Relaxed structures: amorphous Ta79Si16Nb5 oxide

A learned potential made each cell by melting and quenching, and DFT then relaxed it at 0 K.

A cell of the glass, with its volume free (Nb2O68Si4Ta22), relaxed in r2SCAN+rVV10:
96
Lattice="11.1008 0 0 0 11.1008 0 0 0 11.1008" pbc="T T T"
Ta 0.89 8.559 0.337
Ta 4.545 0.931 0.404
O 6.695 1.059 0.524
O 1.495 4.232 0.602
O 7.401 4.576 0.75
O 8.033 7.164 0.82
O 10.017 4.344 0.942
O 2.713 8.501 1.011
O 3.087 1.847 1.079
Ta 6.322 6.41 1.096
O 11.092 6.857 1.22
O 5.404 3.002 1.366
Ta 9.234 8.493 1.405
O 8.095 9.96 1.405
O 4.897 10.648 1.632
Si 8.654 4.15 1.757
O 5.512 7.993 1.767
O 0.777 1.32 1.916
Nb 1.773 2.999 1.911
O 8.396 2.576 2.034
O 0.025 9.381 1.958
Ta 7.926 0.673 2.103
Ta 4.052 9.079 2.23
O 5.582 5.392 2.521
O 3.138 3.854 2.881
O 2.359 10.256 2.943
O 9.637 0.244 2.961
O 8.537 5.154 3.014
Ta 0.424 11.013 3.084
Ta 5.006 3.683 3.189
O 9.26 7.726 3.19
O 6.757 0.514 3.434
O 0.572 3.639 3.371
O 4.539 1.799 3.695
O 3.442 7.874 3.707
Si 8.929 6.387 4.026
O 4.708 9.887 4.03
O 6.51 3.341 4.44
O 0.628 1.192 4.594
O 2.069 5.89 4.553
Ta 5.217 0.493 4.846
Ta 0.671 4.792 4.837
Ta 2.733 9.55 4.821
O 10.229 5.848 4.852
O 0.799 9.886 4.862
O 4.565 4.796 4.986
O 7.753 6.702 5.054
Ta 3.819 6.632 5.287
O 3.439 11.065 5.648
O 5.407 7.519 5.66
O 6.793 0.104 5.911
O 9.562 10.704 6.002
O 2.672 8.151 6.05
Nb 0.195 0.338 6.202
Ta 5.995 3.65 6.242
O 4.971 1.937 6.326
O 1.009 4.143 6.524
Si 8.071 10.661 6.732
Ta 7.069 7.314 6.783
O 10.534 1.896 6.982
O 2.107 1.978 7.023
O 6.302 5.376 7.012
O 7.699 9.107 7.003
O 7.556 2.983 7.098
O 3.469 6.104 7.161
O 8.646 6.598 7.599
O 1.211 10.598 7.603
O 4.55 3.822 7.74
O 0.225 6.574 7.672
O 9.852 4.203 7.868
O 8.361 0.554 8.008
Ta 3.731 2.038 8.024
O 3.888 0.151 8.111
Ta 0.871 3.088 8.242
Si 9.92 5.819 8.176
Ta 8.989 2.36 8.26
O 5.848 7.337 8.32
Ta 2.019 6.514 8.459
Ta 5.084 5.63 8.731
O 2.782 8.331 8.677
Ta 2.544 10.141 8.933
O 1.029 4.789 9.198
O 2.436 2.589 9.327
O 10.716 2.26 9.356
O 6.241 4.302 9.524
O 3.35 5.64 9.523
O 9.834 5.91 9.81
O 5.076 2.004 9.88
O 8.214 2.55 9.98
O 1.226 7.047 10.233
O 1.205 10.025 10.294
O 3.631 10.796 10.469
O 5.442 6.304 10.646
Ta 6.579 3.005 10.813
O 10.1 8.712 10.854
Ta 0.1 5.459 11.034

A cell of the glass, with its volume free (NbO70Si5Ta23), relaxed in r2SCAN+rVV10:
99
Lattice="11.3791 0 0 0 11.3791 0 0 0 11.3791" pbc="T T T"
O 9.853 9.47 0.098
Ta 4.729 4.008 0.256
O 4.257 5.772 0.427
O 1.393 5.207 0.744
O 4.167 8.15 0.687
O 11.262 0.107 0.97
O 6.409 3.902 1.086
Nb 10.053 7.979 1.133
Si 3.945 9.676 1.114
O 3.783 0.991 1.309
Ta 1.709 0.51 1.442
O 1.365 2.378 1.379
O 2.387 10.024 1.357
O 3.659 3.726 1.823
O 6.632 1.519 1.987
O 8.717 3.427 2.063
Si 7.161 3.057 2.225
Ta 1.842 4.063 2.23
O 8.52 7.745 2.17
O 0.041 8.146 2.399
O 4.802 10.178 2.439
Ta 5.138 0.701 2.826
O 11.286 4.393 2.827
O 1.88 0.383 3.342
O 2.324 5.621 3.329
Ta 9.752 3.949 3.607
O 9.928 1.9 3.724
O 4.246 1.987 3.766
O 6.807 3.483 3.757
O 9.064 5.737 3.885
O 1.887 3.05 3.96
Si 0.172 8.241 4.047
O 6.606 8.74 4
Ta 8.03 7.376 4.069
O 6.537 6.206 4.296
O 6.195 0.37 4.409
O 9.933 8.35 4.46
O 0.874 9.609 4.513
O 4.293 4.68 4.647
O 3.98 7.53 4.675
O 0.871 7.014 4.795
O 3.721 10.298 5.031
Ta 2.635 6.161 5.084
Ta 5.102 8.987 5.14
Ta 1.954 11.114 5.146
Ta 3.229 2.968 5.199
Ta 6.111 4.601 5.181
Ta 10.032 1.45 5.506
O 10.079 3.538 5.544
O 9.245 11.026 5.512
O 0.339 0.758 5.647
O 2.824 1.31 5.985
O 8.032 2.007 5.973
O 7.853 4.726 6.023
O 8.079 8.018 5.99
O 5.344 2.579 6.067
O 2.374 4.531 6.098
Ta 6.446 1.025 6.199
Ta 9.512 9.322 6.236
O 6.231 10.361 6.461
O 5.379 8.13 6.814
O 2.462 7.269 6.883
O 11.112 8.749 6.937
O 5.443 5.287 6.97
O 1.765 10.324 7.055
Ta 8.798 3.675 7.263
O 9.948 1.979 7.585
Ta 1.347 8.294 7.896
Ta 6.839 8.907 7.85
O 8.627 9.652 7.858
O 6.948 0.954 8.075
O 10.264 4.367 8.189
O 1.214 1.634 8.296
O 7.589 4.335 8.541
Ta 6.114 5.674 8.646
O 7.319 7.213 8.572
O 3.741 0.383 8.777
Ta 1.926 11.225 8.801
Ta 11.272 2.787 8.905
O 0.369 7.052 8.915
O 2.151 9.33 9.274
O 6.426 10.061 9.28
O 11.307 10.819 9.347
Si 6.984 0.222 9.519
O 4.964 7.045 9.596
O 0.939 4.228 9.67
O 5.421 4.463 9.87
O 8.438 0.14 10.229
O 6.014 1.127 10.444
O 10.549 1.903 10.356
O 2.465 6.893 10.36
Ta 0.851 5.927 10.466
Ta 4.123 0.843 10.634
O 2.101 0.421 10.73
O 3.722 2.712 10.677
Ta 10.261 11.33 10.739
Si 3.999 7.068 10.893
O 4.527 10.443 11.193
O 10.603 6.615 11.376

A cell of the glass, with its volume free (Nb2O68Si4Ta22), relaxed in r2SCAN+rVV10:
96
Lattice="10.9994 0 0 0 10.9994 0 0 0 10.9994" pbc="T T T"
O 6.419 2.062 0.091
O 3.45 3.255 0.078
Ta 7.274 8.554 0.108
O 1.262 8.473 0.158
O 7.553 4.523 0.526
Ta 9.39 0.604 0.811
Ta 4.569 2.032 0.824
O 9.207 2.492 0.784
O 1.069 4.849 0.811
O 5.796 10.045 0.782
O 8.35 9.933 1.003
Nb 7.61 3.082 1.651
O 2.192 10.484 1.723
Ta 1.315 8.765 1.938
O 7.421 1.085 2.167
O 5.631 3.338 2.238
O 3.545 8.463 2.153
O 6.908 8.257 2.257
O 3.922 1.265 2.362
Ta 6.859 10.323 2.544
O 10.116 0.452 2.599
Ta 1.306 4.785 2.643
O 1.562 6.907 2.603
O 10.545 8.951 2.609
O 3.238 5.169 2.791
O 5.396 6.288 2.903
O 8.164 6.115 3.001
O 1.4 2.939 3.109
O 8.51 3.543 3.232
O 10.556 5.172 3.223
Ta 3.365 10.583 3.244
Si 6.839 6.977 3.25
Ta 3.36 7.082 3.47
O 5.312 10.489 3.522
Si 9.925 10.145 3.576
Si 9.042 4.982 3.745
Ta 5.041 4.392 3.838
O 8.307 9.988 3.78
O 1.906 9.305 3.926
O 2.604 0.798 4.391
O 6.54 4.468 4.721
O 4.206 8.482 4.668
O 4.041 3.047 4.782
Ta 2.209 2.641 4.862
O 1.792 4.61 4.932
O 6.823 7.294 4.861
O 4.186 5.934 5.047
O 2.014 7.202 5.042
O 10.74 10.129 4.977
O 9.111 5.108 5.359
Ta 1.103 8.941 5.751
O 10.436 7.728 5.951
Ta 5.371 7.764 5.959
O 6.02 9.622 6.044
O 1.434 1.875 6.383
Ta 2.406 5.818 6.445
O 2.403 10.216 6.404
Ta 9.959 6.128 6.679
O 0.581 5.339 7.063
O 3.124 4.235 7.246
O 4.083 6.788 7.233
O 1.718 7.614 7.361
O 8.674 10.161 7.374
O 0.434 9.691 7.635
Ta 6.806 9.979 7.709
Ta 1.685 0.445 7.751
O 6.693 0.901 7.751
O 6.109 7.964 7.789
O 8.876 6.259 8.175
O 10.934 0.93 8.374
O 2.884 1.661 8.557
O 7.991 3.57 8.903
O 5.164 10.155 8.905
Nb 9.823 10.475 8.892
O 5.218 2.917 8.962
Ta 3.291 3.475 9.043
Ta 4.844 6.79 9.073
Ta 6.918 2.108 9.191
Ta 1.272 8.367 9.151
O 6.426 5.777 9.273
O 2.32 10.146 9.275
O 1.444 3.879 9.43
O 3.812 5.348 9.536
O 10.352 8.76 9.497
O 7.626 9.3 9.458
O 1.017 6.491 9.604
O 3.34 8.046 9.63
O 8.44 0.756 9.846
Ta 8.236 5.347 9.826
O 10.053 4.884 10.188
Si 0.66 5.043 10.221
Ta 4.209 9.731 10.36
O 5.486 7.981 10.58
O 3.964 0.573 10.821
O 10.723 10.97 10.784
O 8.227 6.975 10.94

A cell of the glass, with its volume free (NbO70Si5Ta23), relaxed in r2SCAN+rVV10:
99
Lattice="10.9803 0 0 0 10.9803 0 0 0 10.9803" pbc="T T T"
Si 8.812 5.519 0.089
O 1.628 6.793 0.053
O 7.978 6.918 0.123
Ta 4.539 8.689 0.117
Ta 6.855 0.433 0.204
O 10.11 1.989 0.427
O 6.581 2.32 0.548
O 2.891 1.997 0.613
O 6.286 8.762 0.898
Ta 1.966 10.57 1.024
Si 7.336 7.628 1.425
O 9.154 5.073 1.602
O 3.772 7.752 1.578
O 1.427 8.986 1.618
Ta 1.962 3.291 1.734
Ta 2.123 6.844 1.876
O 3.767 10.42 1.94
O 6.755 0.326 2.115
O 1.154 1.095 2.1
O 2.716 5.081 2.078
O 9.569 10.76 2.214
O 6.543 6.474 2.251
O 8.477 8.328 2.309
Ta 10.211 1.548 2.435
O 0.187 3.484 2.496
O 8.435 2.334 2.785
O 0.4 6.292 2.81
O 5.798 3.484 3.019
Si 9.307 9.44 3.134
Ta 6.701 1.839 3.35
O 3.044 2.894 3.306
Ta 9.892 5.013 3.416
O 10.774 8.88 3.54
Si 4.073 10.494 3.526
Nb 6.219 5.227 3.664
O 2.304 7.547 3.738
O 4.928 0.883 3.854
O 7.986 4.934 3.908
O 4.72 6.399 4.145
O 4.64 9.139 4.183
O 10.401 1.368 4.297
O 2.748 10.932 4.407
O 8.546 9.781 4.511
O 9.763 6.523 4.597
Ta 0.452 7.468 4.617
Ta 3.158 1.826 4.79
O 10.151 3.794 4.856
Ta 3.793 7.688 5.077
O 6.974 1.77 5.217
O 1.18 5.748 5.421
O 1.581 2.177 5.589
O 5.939 4.753 5.564
O 1.929 8.353 5.876
Ta 10.617 2.323 6.002
O 4.246 2.678 6.06
O 7.348 7.696 6.066
O 10.485 8.539 6.119
Ta 8.512 8.97 6.29
O 3.518 5.785 6.484
O 0.12 0.31 6.631
O 4.496 8.105 6.769
Ta 4.814 4.308 6.925
O 7.786 10.665 6.914
O 8.955 2.181 6.99
Ta 0.994 9.71 6.953
Ta 7.219 1.41 7.131
O 0.408 3.702 7.166
Ta 1.491 5.247 7.167
O 5.42 0.415 7.397
O 2.723 10.341 7.5
O 6.204 3.143 7.854
O 0.087 6.285 7.89
O 2.927 4.021 8.121
O 5.442 5.605 8.271
O 8.879 8.842 8.292
Ta 4.228 7.036 8.387
O 2.34 6.735 8.56
O 0.525 9.002 8.635
Ta 4.217 10.715 8.584
O 4.837 8.855 9.028
O 9.867 0.604 9.06
O 3.628 1.389 9.163
O 7.15 1.447 9.322
O 1.048 2.133 9.4
Ta 0.41 7.074 9.642
Ta 9.714 9.742 9.652
Ta 2.764 2.981 9.799
Ta 6.44 3.269 9.866
Si 10.856 1.324 10.136
O 4.661 3.687 10.163
O 10.179 5.721 10.225
O 7.818 4.478 10.27
O 4.476 6.957 10.317
O 2.995 9.825 10.491
O 5.307 10.711 10.471
O 10.364 8.293 10.698
O 0.483 10.859 10.724
O 8.29 10.266 10.79
O 1.749 4.113 10.969

A cell of the glass, with its volume free (NbO70Si5Ta23), relaxed in r2SCAN+rVV10:
99
Lattice="11.3111 0 0 0 11.3111 0 0 0 11.3111" pbc="T T T"
O 2.687 7.438 0.014
O 10.657 3.341 0.11
O 9.103 11.2 0.367
O 10.971 7.096 0.467
O 8.04 2.805 0.789
Ta 6.815 8.803 0.901
O 1.429 1.903 1.107
O 4.411 5.862 1.098
Ta 1.338 6.71 1.153
O 3.351 11.201 1.285
O 1.419 4.881 1.469
O 0.178 10.679 1.707
O 6.093 1.335 1.772
O 9.164 5.54 1.771
O 8.385 9.406 1.847
O 5.666 9.918 1.911
O 9.743 1.519 2.021
O 6.571 7.275 2.098
Ta 1.727 0.349 2.203
Ta 9.611 10.8 2.249
Ta 4.849 0.218 2.491
Nb 7.808 2.181 2.608
O 1.507 7.637 2.75
Ta 5.154 6.269 2.781
O 3.332 1.408 3.264
O 8.107 0.442 3.448
O 4.052 7.558 3.435
O 2.467 10.096 3.48
O 8.723 3.5 3.582
O 4.474 4.669 3.733
O 6.805 5.304 3.733
Ta 8.917 5.46 3.658
O 8.931 7.336 3.715
O 10.112 9.735 3.818
O 0.93 1.004 3.879
O 6.353 2.682 3.861
O 5.463 11.256 4.324
Si 5.829 4.087 4.395
O 10.693 5.306 4.356
Ta 2.522 8.484 4.361
Si 9.073 8.72 4.531
O 7.623 9.411 4.61
Ta 2.267 1.999 4.797
O 1.634 3.74 4.758
O 1.932 6.628 5.08
Ta 7.139 11.17 5.237
Ta 0.866 5.28 5.566
O 4.097 8.768 5.601
O 3.976 2.18 5.686
O 9.058 0.149 5.894
O 8.391 5.672 5.894
O 1.477 9.044 5.938
O 5.868 4.291 6.006
O 9.505 8.221 6.037
O 6.99 1.392 6.449
O 1.825 1.404 6.624
O 6.695 10.035 6.837
O 10.808 5.942 6.924
O 8.675 3.307 7.157
Ta 7.283 4.488 7.23
Ta 4.713 9.485 7.199
Ta 8.761 1.298 7.316
Ta 9.149 6.879 7.328
O 4.71 0.071 7.428
O 1.619 4.964 7.388
Ta 3.615 1.57 7.49
O 10.634 1.675 7.563
Si 1.482 9.216 7.562
O 3.035 9.353 8.048
O 7.554 6.145 8.127
O 0.618 10.461 8.096
O 1.043 7.809 8.331
O 4.124 3.164 8.354
O 8.767 8.413 8.523
O 5.716 8.563 8.494
O 8.283 11.274 8.566
Ta 0.707 1.037 8.679
Ta 0.657 6.016 8.657
Ta 7.395 9.6 8.759
O 2.628 0.819 8.93
O 6.581 3.795 8.923
O 10.094 6.21 9.24
O 1.119 2.815 9.495
O 8.402 2.223 9.828
O 4.366 5.912 9.825
Ta 4.608 4.035 9.949
O 10.978 0.806 10.215
O 1.216 5.362 10.3
Si 7.419 3.397 10.489
O 8.181 4.82 10.6
O 7.037 9.862 10.566
O 3.237 3.514 11.018
Si 4.211 6.906 11.126
O 5.902 3.387 11.155
Ta 9.298 6.177 11.25
O 8.143 7.527 11.228
O 5.293 8.043 11.189
Ta 9.616 1.656 11.285
Ta 1.249 3.459 11.295
